Relaxed crystal structures

Nb3In (Pm-3n), relaxed in PBE:
{"group": "Pm-3n", "cell": {"a": 5.324}, "sites": [["Nb", "6c", 0.25, 0, 0.5], ["In", "2a", 0, 0, 0]]}

Zr3Au (Pm-3n), relaxed in PBE:
{"group": "Pm-3n", "cell": {"a": 5.522}, "sites": [["Zr", "6c", 0.25, 0, 0.5], ["Au", "2a", 0, 0, 0]]}

Zr3Sn (Pm-3n), relaxed in PBE:
{"group": "Pm-3n", "cell": {"a": 5.639}, "sites": [["Zr", "6c", 0.25, 0, 0.5], ["Sn", "2a", 0, 0, 0]]}

Zr3Pt (Pm-3n), relaxed in PBE:
{"group": "Pm-3n", "cell": {"a": 5.455}, "sites": [["Zr", "6c", 0.25, 0, 0.5], ["Pt", "2a", 0, 0, 0]]}

Hf3Au (Pm-3n), relaxed in PBE:
{"group": "Pm-3n", "cell": {"a": 5.473}, "sites": [["Hf", "6c", 0.25, 0, 0.5], ["Au", "2a", 0, 0, 0]]}

Hf (Pm-3n), relaxed in PBE:
{"group": "Pm-3n", "cell": {"a": 5.65}, "sites": [["Hf", "6c", 0.25, 0, 0.5], ["Hf", "2a", 0, 0, 0]]}

Zr (Pm-3n), relaxed in PBE:
{"group": "Pm-3n", "cell": {"a": 5.684}, "sites": [["Zr", "6c", 0.25, 0, 0.5], ["Zr", "2a", 0, 0, 0]]}

Zr3Pd (Pm-3n), relaxed in PBE:
{"group": "Pm-3n", "cell": {"a": 5.484}, "sites": [["Zr", "6c", 0.25, 0, 0.5], ["Pd", "2a", 0, 0, 0]]}

Hf3Sb (Pm-3n), relaxed in PBE:
{"group": "Pm-3n", "cell": {"a": 5.581}, "sites": [["Hf", "6c", 0.25, 0, 0.5], ["Sb", "2a", 0, 0, 0]]}

Zr3W (Pm-3n), relaxed in PBE:
{"group": "Pm-3n", "cell": {"a": 5.493}, "sites": [["Zr", "6c", 0.25, 0, 0.5], ["W", "2a", 0, 0, 0]]}

Zr3Hg (Pm-3n), relaxed in PBE:
{"group": "Pm-3n", "cell": {"a": 5.597}, "sites": [["Zr", "6c", 0.25, 0, 0.5], ["Hg", "2a", 0, 0, 0]]}
